Relaxed crystal structures

TbInO3 (P63cm), relaxed in HSE06:
{"group": "P6_3cm", "cell": {"a": 6.31, "c": 12.259}, "sites": [["Tb", "2a", 0, 0, 0], ["Tb", "4b", "1/3", "2/3", 0.0366], ["In", "6c", 0.3335, 0, 0.2708], ["O", "2a", 0, 0, 0.3016], ["O", "4b", "1/3", "2/3", 0.2436], ["O", "6c", 0.3063, 0, 0.1002], ["O", "6c", 0.3615, 0, 0.4396]]}

ScInO3 (P63cm), relaxed in HSE06:
{"group": "P6_3cm", "cell": {"a": 6.043, "c": 11.914}, "sites": [["Sc", "2a", 0, 0, 0], ["Sc", "4b", "1/3", "2/3", 0.0263], ["In", "6c", 0.3327, 0, 0.2635], ["O", "2a", 0, 0, 0.3103], ["O", "4b", "1/3", "2/3", 0.2234], ["O", "6c", 0.2949, 0, 0.0871], ["O", "6c", 0.3831, 0, 0.4358]]}

TmGaO3 (P63cm), relaxed in HSE06:
{"group": "P6_3cm", "cell": {"a": 5.962, "c": 11.551}, "sites": [["Tm", "2a", 0, 0, 0], ["Tm", "4b", "1/3", "2/3", 0.0412], ["Ga", "6c", 0.3342, 0, 0.2744], ["O", "2a", 0, 0, 0.2974], ["O", "4b", "1/3", "2/3", 0.2551], ["O", "6c", 0.3066, 0, 0.1108], ["O", "6c", 0.3598, 0, 0.4367]]}

ScAlO3 (P63cm), relaxed in HSE06:
{"group": "P6_3cm", "cell": {"a": 5.592, "c": 11.313}, "sites": [["Sc", "2a", 0, 0, 0], ["Sc", "4b", "1/3", "2/3", 0.0384], ["Al", "6c", 0.3343, 0, 0.2737], ["O", "2a", 0, 0, 0.2939], ["O", "4b", "1/3", "2/3", 0.2598], ["O", "6c", 0.3092, 0, 0.1112], ["O", "6c", 0.3573, 0, 0.4354]]}

ScAlO3 (P63cm), relaxed in r2SCANh:
{"group": "P6_3cm", "cell": {"a": 5.583, "c": 11.307}, "sites": [["Sc", "2a", 0, 0, 0], ["Sc", "4b", "1/3", "2/3", 0.0398], ["Al", "6c", 0.3343, 0, 0.2744], ["O", "2a", 0, 0, 0.2949], ["O", "4b", "1/3", "2/3", 0.2599], ["O", "6c", 0.308, 0, 0.1121], ["O", "6c", 0.3584, 0, 0.4358]]}
